Relaxed structures: Pm-3m Sc3InN(111) on P42/mnm Ti2N(210)

2 cells of Sc3InN(111) on 2 of Ti2N(210), with [10-1] along [001]; the film is strained by +1.1% and −4.0% in the plane and +0.8% along its normal. The learned potential PET-MAD placed the film on the substrate, for up to three pairs of terminations. DFT then relaxed up to 6 Å on each side of the interface, with the rest of the substrate held and the rest of the film rigid, and the same atoms of each slab alone.

The interface (10 In, 34 N, 30 Sc and 48 Ti atoms), relaxed in r2SCAN+rVV10:
122
Lattice="6.0471 0 0 0 11.031 0 0 0 38.4" pbc="T T F"
N 1.512 3.309 6.876
N 4.535 3.309 6.876
Ti 1.512 1.462 7.362
Ti 4.536 1.462 7.362
Ti 0.002 7.246 7.405
Ti 3.026 7.246 7.405
N 3.023 0.145 7.47
N 6.046 0.145 7.47
Ti 0 4.208 7.6
Ti 3.023 4.208 7.6
Ti 1.512 9.789 7.953
Ti 4.535 9.789 7.953
N 1.513 7.786 8.591
N 4.537 7.786 8.591
Ti 1.512 5.871 9.453
Ti 4.536 5.871 9.453
Ti 0 0.576 9.573
Ti 3.024 0.576 9.573
N 0 4.44 9.692
N 3.024 4.44 9.692
Ti 0 8.296 9.947
Ti 3.024 8.296 9.947
Ti 1.511 3.054 10.091
Ti 4.534 3.054 10.091
N 1.512 1.106 10.876
N 4.536 1.106 10.876
Ti 1.512 10.184 11.559
Ti 4.536 10.184 11.559
Ti 3.023 5.006 11.71
Ti 6.046 5.006 11.71
N 0 8.825 11.936
N 3.024 8.825 11.936
Ti 0 1.552 12.179
Ti 3.024 1.552 12.179
Ti 1.512 7.479 12.384
Ti 4.535 7.479 12.384
N 1.512 5.516 13.039
N 4.535 5.516 13.039
Ti 1.512 3.552 13.693
Ti 4.535 3.552 13.693
Ti 0.003 9.404 13.941
Ti 3.031 9.405 13.936
N 3.021 2.198 14.145
N 6.04 2.195 14.143
Ti 0.012 6.009 14.379
Ti 3.034 6.006 14.363
Ti 1.507 0.813 14.495
Ti 4.529 0.819 14.516
N 1.498 9.893 15.243
N 4.551 9.89 15.25
Ti 1.548 7.938 16.074
Ti 4.582 7.93 16.052
Ti 2.973 2.695 16.155
Ti 6.043 2.689 16.156
N 3.064 6.56 16.348
N 0.04 6.572 16.413
Ti 3.007 10.438 16.499
Ti 4.563 5.167 16.64
Ti 6.046 10.465 16.552
Ti 1.537 5.17 16.677
N 1.44 3.192 17.517
N 4.484 3.228 17.459
Ti 4.49 1.277 18.309
Ti 3.125 6.937 18.396
N 2.997 10.857 18.448
Ti 1.445 1.247 18.523
Ti 0.182 6.933 18.498
N 6.046 10.774 18.623
Ti 2.947 3.851 18.657
Ti 4.532 9.488 18.691
Ti 5.96 3.745 18.752
Ti 1.558 9.441 18.855
N 5.597 2.015 19.869
N 1.912 7.471 19.875
Sc 5.55 11.016 20.908
Sc 2.049 5.523 21.022
In 5.081 5.527 20.992
Sc 3.869 2.754 21.149
Sc 3.643 8.311 21.164
In 2.429 0.023 21.254
Sc 0.896 2.714 21.28
Sc 0.596 8.19 21.307
N 2.294 3.716 22.519
N 5.245 9.223 22.529
Sc 3.768 4.643 23.742
Sc 2.294 1.877 23.811
In 5.309 1.871 23.781
Sc 0.743 4.64 23.758
In 2.229 7.376 23.786
Sc 5.234 7.381 23.796
Sc 0.746 10.149 23.766
Sc 3.787 10.164 23.768
N 2.256 0.017 25.077
N 5.281 5.537 25.059
Sc 0.745 0.941 26.357
Sc 3.768 0.94 26.358
In 2.257 3.698 26.358
Sc 5.281 3.699 26.359
Sc 0.745 6.455 26.358
Sc 3.768 6.457 26.357
Sc 2.258 9.215 26.359
In 5.281 9.214 26.358
N 5.28 1.851 27.642
N 2.256 7.366 27.642
Sc 5.285 0.008 28.933
Sc 0.747 2.767 28.925
Sc 3.767 2.767 28.926
Sc 2.261 5.523 28.933
Sc 0.743 8.283 28.926
Sc 3.77 8.283 28.925
In 2.26 0.001 28.951
In 5.284 5.516 28.951
N 2.258 3.691 30.213
N 5.282 9.206 30.213
Sc 2.257 1.876 31.478
Sc 0.779 4.545 31.516
Sc 3.742 4.542 31.51
Sc 5.281 7.391 31.478
Sc 0.718 10.058 31.51
Sc 3.803 10.061 31.516
In 5.286 1.807 31.562
In 2.263 7.323 31.562

The strained slab of Pm-3m Sc3InN(111) alone (10 In, 10 N and 30 Sc atoms), relaxed in r2SCAN+rVV10:
50
Lattice="6.0471 0 0 0 11.031 0 0 0 25.6" pbc="T T F"
N 5.306 1.817 7.171
N 2.282 7.332 7.171
Sc 5.305 0.042 7.974
Sc 0.758 2.763 7.977
Sc 3.808 2.764 7.982
Sc 2.281 5.558 7.974
Sc 0.784 8.279 7.982
Sc 3.782 8.279 7.977
In 2.282 0.01 8.133
In 5.305 5.525 8.133
N 2.281 3.667 9.386
N 5.305 9.182 9.386
Sc 2.281 1.821 10.631
Sc 0.77 4.583 10.647
Sc 3.791 4.584 10.649
Sc 5.305 7.337 10.631
Sc 0.768 10.1 10.649
Sc 3.794 10.099 10.647
In 5.304 1.833 10.709
In 2.281 7.349 10.709
N 5.305 5.496 11.971
N 2.281 11.011 11.971
Sc 0.769 0.899 13.254
Sc 3.793 0.898 13.254
In 2.282 3.656 13.255
Sc 5.306 3.657 13.255
Sc 0.769 6.414 13.254
Sc 3.793 6.415 13.254
Sc 2.282 9.173 13.255
In 5.305 9.172 13.255
N 5.304 1.809 14.538
N 2.281 7.324 14.538
Sc 0.771 2.725 15.822
Sc 3.791 2.725 15.822
Sc 2.286 5.481 15.829
In 5.309 5.474 15.847
Sc 0.768 8.241 15.822
Sc 3.795 8.241 15.822
In 2.285 10.99 15.847
Sc 5.31 10.997 15.829
N 2.283 3.649 17.11
N 5.306 9.164 17.11
Sc 2.282 1.834 18.375
Sc 0.804 4.503 18.412
Sc 3.766 4.5 18.406
Sc 5.305 7.349 18.375
Sc 0.743 10.016 18.406
Sc 3.827 10.019 18.412
In 5.311 1.766 18.459
In 2.287 7.281 18.459

The interface (10 In, 34 N, 30 Sc and 48 Ti atoms), relaxed in r2SCAN+rVV10:
122
Lattice="6.0471 0 0 0 11.031 0 0 0 40.32" pbc="T T F"
N 1.512 3.309 7.44
N 4.535 3.309 7.44
Ti 1.512 1.462 7.926
Ti 4.536 1.462 7.926
N 3.023 0.145 8.034
N 6.046 0.145 8.034
Ti 0.002 7.246 7.969
Ti 3.026 7.246 7.969
Ti 0 4.208 8.164
Ti 3.023 4.208 8.164
Ti 1.512 9.789 8.516
Ti 4.535 9.789 8.516
N 1.513 7.786 9.155
N 4.537 7.786 9.155
Ti 1.512 5.871 10.016
Ti 4.536 5.871 10.016
Ti 0 0.576 10.137
Ti 3.024 0.576 10.137
N 0 4.44 10.256
N 3.024 4.44 10.256
Ti 0 8.296 10.511
Ti 3.024 8.296 10.511
Ti 1.511 3.054 10.654
Ti 4.534 3.054 10.654
N 1.512 1.106 11.44
N 4.536 1.106 11.44
Ti 1.512 10.184 12.123
Ti 4.536 10.184 12.123
Ti 3.023 5.006 12.274
Ti 6.046 5.006 12.274
N 0 8.825 12.499
N 3.024 8.825 12.499
Ti 0 1.552 12.742
Ti 3.024 1.552 12.742
Ti 1.512 7.479 12.948
Ti 4.535 7.479 12.948
N 1.512 5.516 13.602
N 4.535 5.516 13.602
Ti 1.512 3.552 14.257
Ti 4.535 3.552 14.257
Ti 3.021 9.414 14.496
Ti 6.044 9.415 14.496
N 3.022 2.202 14.71
N 6.046 2.202 14.71
Ti 0 6 14.942
Ti 3.021 6 14.942
Ti 1.509 0.827 15.076
Ti 4.533 0.825 15.084
N 1.507 9.901 15.79
N 4.531 9.894 15.804
Ti 4.531 7.932 16.593
Ti 1.508 7.952 16.616
Ti 3.019 2.712 16.724
Ti 6.042 2.712 16.724
N 0 6.576 16.942
N 3.016 6.575 16.942
Ti 0.001 10.468 17.088
Ti 3.009 10.47 17.088
Ti 1.509 5.192 17.253
Ti 4.532 5.176 17.275
N 1.507 3.226 18.031
N 4.53 3.222 18.066
Ti 1.5 1.216 18.833
Ti 4.525 1.246 18.835
Ti 3.067 6.977 18.979
Ti 5.993 6.977 18.977
Ti 1.505 9.478 19.249
Ti 4.521 9.518 19.241
N 3.008 10.857 19.157
N 6.039 10.851 19.156
Ti 0.032 3.741 19.296
Ti 2.983 3.744 19.297
Sc 2.969 11.016 21.398
Sc 6.038 11.012 21.393
In 4.49 2.694 21.641
Sc 1.466 2.611 21.727
Sc 2.94 5.44 21.691
Sc 5.949 5.432 21.678
In 1.444 8.108 21.671
Sc 4.47 8.117 21.718
N 1.462 0.773 22.938
N 4.465 6.259 23.017
Sc 2.971 1.655 24.239
Sc 5.986 1.655 24.235
Sc 4.47 4.426 24.249
Sc 1.456 9.949 24.167
In 4.479 9.961 24.183
In 1.447 4.442 24.25
Sc 2.961 7.186 24.275
Sc 5.99 7.184 24.268
N 4.477 2.591 25.526
N 1.45 8.13 25.536
In 1.452 0.761 26.827
Sc 4.476 0.762 26.828
Sc 2.963 3.52 26.827
Sc 5.987 3.518 26.827
Sc 1.453 6.277 26.828
In 4.476 6.276 26.827
Sc 2.963 9.034 26.827
Sc 5.987 9.035 26.827
N 1.451 4.434 28.104
N 4.475 9.949 28.104
Sc 1.456 2.589 29.447
In 4.478 2.577 29.357
Sc 2.968 5.342 29.433
Sc 5.984 5.343 29.434
In 1.455 8.092 29.357
Sc 4.48 8.104 29.447
Sc 2.96 10.858 29.434
Sc 5.991 10.858 29.433
N 1.452 0.746 30.683
N 4.475 6.261 30.683
In 1.453 4.397 31.878
In 4.476 9.912 31.878
Sc 2.983 1.635 32.107
Sc 5.972 1.633 32.111
Sc 4.477 4.332 32.099
Sc 2.949 7.149 32.111
Sc 6.007 7.151 32.107
Sc 1.453 9.848 32.099
N 4.476 2.571 32.939
N 1.452 8.087 32.939

The strained slab of Pm-3m Sc3InN(111) alone (10 In, 10 N and 30 Sc atoms), relaxed in r2SCAN+rVV10:
50
Lattice="6.0471 0 0 0 11.031 0 0 0 25.6" pbc="T T F"
Sc 1.341 2.483 7.142
Sc 2.891 5.331 7.122
Sc 5.839 5.331 7.123
Sc 4.365 7.998 7.142
Sc 2.815 10.846 7.123
Sc 5.914 10.847 7.122
In 4.365 2.55 7.161
In 1.341 8.066 7.161
N 1.341 0.675 8.493
N 4.364 6.191 8.493
In 1.341 4.362 9.714
In 4.364 9.878 9.714
Sc 2.85 1.598 9.763
Sc 5.879 1.598 9.762
Sc 4.364 4.362 9.752
Sc 2.855 7.114 9.762
Sc 5.874 7.114 9.763
Sc 1.341 9.877 9.752
N 4.364 2.522 11.048
N 1.341 8.037 11.048
In 1.341 0.681 12.348
Sc 4.365 0.682 12.349
Sc 2.852 3.44 12.347
Sc 5.876 3.438 12.348
Sc 1.342 6.198 12.349
In 4.365 6.197 12.348
Sc 2.852 8.954 12.348
Sc 5.876 8.955 12.347
N 1.34 4.354 13.625
N 4.364 9.869 13.625
In 4.367 2.497 14.877
In 1.344 8.012 14.877
Sc 1.345 2.509 14.967
Sc 2.857 5.263 14.954
Sc 5.873 5.263 14.954
Sc 4.369 8.024 14.967
Sc 2.85 10.778 14.954
Sc 5.88 10.778 14.954
N 1.341 0.666 16.204
N 4.365 6.181 16.204
In 1.342 4.317 17.399
In 4.365 9.832 17.399
Sc 2.872 1.555 17.628
Sc 5.861 1.554 17.631
Sc 4.366 4.253 17.62
Sc 2.838 7.069 17.631
Sc 5.896 7.071 17.628
Sc 1.342 9.768 17.62
N 4.365 2.491 18.46
N 1.341 8.007 18.46

The interface (10 In, 34 N, 30 Sc and 48 Ti atoms), relaxed in r2SCAN+rVV10:
122
Lattice="6.0471 0 0 0 11.031 0 0 0 38.4" pbc="T T F"
Ti 0.002 2.795 6.704
Ti 3.026 2.795 6.704
Ti 1.512 8.176 6.713
Ti 4.536 8.176 6.713
N 3.02 6.832 6.778
N 6.044 6.832 6.778
Ti 3.023 10.81 7.013
Ti 6.046 10.81 7.013
Ti 1.51 5.409 7.242
Ti 4.534 5.409 7.242
N 1.513 3.372 7.879
N 4.536 3.372 7.879
Ti 1.513 1.441 8.743
Ti 4.536 1.441 8.743
Ti 3.022 7.179 8.889
Ti 6.046 7.179 8.889
N 0 0.028 9.048
N 3.024 0.028 9.048
Ti -0.001 3.896 9.236
Ti 3.023 3.896 9.236
Ti 1.512 9.665 9.345
Ti 4.536 9.665 9.345
N 1.512 7.725 10.184
N 4.536 7.725 10.184
Ti 1.511 5.768 10.864
Ti 4.535 5.768 10.864
Ti 0 0.595 11.029
Ti 3.023 0.595 11.029
N 3.023 4.404 11.246
N 6.046 4.404 11.246
Ti 0 8.17 11.485
Ti 3.024 8.17 11.485
Ti 1.512 3.066 11.691
Ti 4.535 3.066 11.691
N 1.512 1.103 12.345
N 4.535 1.103 12.345
Ti 1.512 10.171 12.999
Ti 4.535 10.171 12.999
Ti 0 5.067 13.205
Ti 3.024 5.067 13.205
N 0.001 8.828 13.446
N 3.023 8.828 13.446
Ti 3.026 1.593 13.665
Ti 6.045 1.592 13.665
Ti 1.512 7.462 13.841
Ti 4.535 7.455 13.82
N 1.512 5.511 14.546
N 4.535 5.499 14.544
Ti 1.512 3.535 15.287
Ti 4.536 3.545 15.345
Ti 3.034 9.351 15.444
Ti 6.036 9.351 15.444
N 0.005 2.183 15.672
N 3.019 2.183 15.672
Ti 3.041 6.055 15.833
Ti 6.03 6.055 15.832
Ti 1.512 0.771 15.939
Ti 4.536 0.778 15.959
N 4.535 9.848 16.792
N 1.512 9.874 16.777
Ti 1.511 7.9 17.534
Ti 4.535 7.879 17.678
Ti 3.035 2.476 17.778
Ti 6.039 2.477 17.778
N 0.034 6.479 17.906
N 2.989 6.478 17.909
Ti 1.512 5.072 17.962
Ti 3.027 10.486 17.973
Ti 6.043 10.486 17.973
Ti 4.536 5.144 18.184
N 1.514 3.265 18.839
N 4.537 3.038 19.102
In 1.514 0.84 20.277
Sc 4.538 1.019 20.31
Sc 1.519 6.491 20.251
Sc 0.046 3.756 20.414
Sc 2.982 3.755 20.414
Sc 3.059 9.219 20.499
Sc 6.019 9.219 20.498
In 4.54 6.549 20.701
N 1.515 4.681 21.794
N 4.539 10.186 21.775
Sc 0.009 0.076 23.011
Sc 3.022 0.076 23.011
Sc 1.515 2.825 23.025
In 4.539 2.826 23.033
Sc 0.014 5.592 23.054
Sc 3.017 5.592 23.054
In 1.515 8.344 23.058
Sc 4.539 8.357 23.091
N 1.515 0.984 24.321
N 4.539 6.495 24.372
Sc 0.003 1.906 25.634
Sc 3.027 1.904 25.634
In 1.516 4.662 25.634
Sc 4.54 4.663 25.635
Sc 0.003 7.42 25.634
Sc 3.027 7.421 25.634
Sc 1.516 10.179 25.635
In 4.539 10.178 25.634
N 4.538 2.82 26.911
N 1.515 8.335 26.911
In 1.518 0.963 28.164
Sc 0.008 3.728 28.241
Sc 3.024 3.729 28.241
In 4.542 6.478 28.164
Sc 0 9.244 28.241
Sc 3.031 9.244 28.241
Sc 4.543 0.975 28.254
Sc 1.519 6.49 28.254
N 1.515 4.647 29.49
N 4.539 10.163 29.49
In 4.54 2.783 30.685
In 1.516 8.298 30.685
Sc 0.023 0.021 30.914
Sc 3.012 0.019 30.918
Sc 1.517 2.718 30.906
Sc 3.047 5.537 30.914
Sc 6.036 5.535 30.918
Sc 4.54 8.234 30.906
N 1.516 0.957 31.746
N 4.539 6.473 31.746
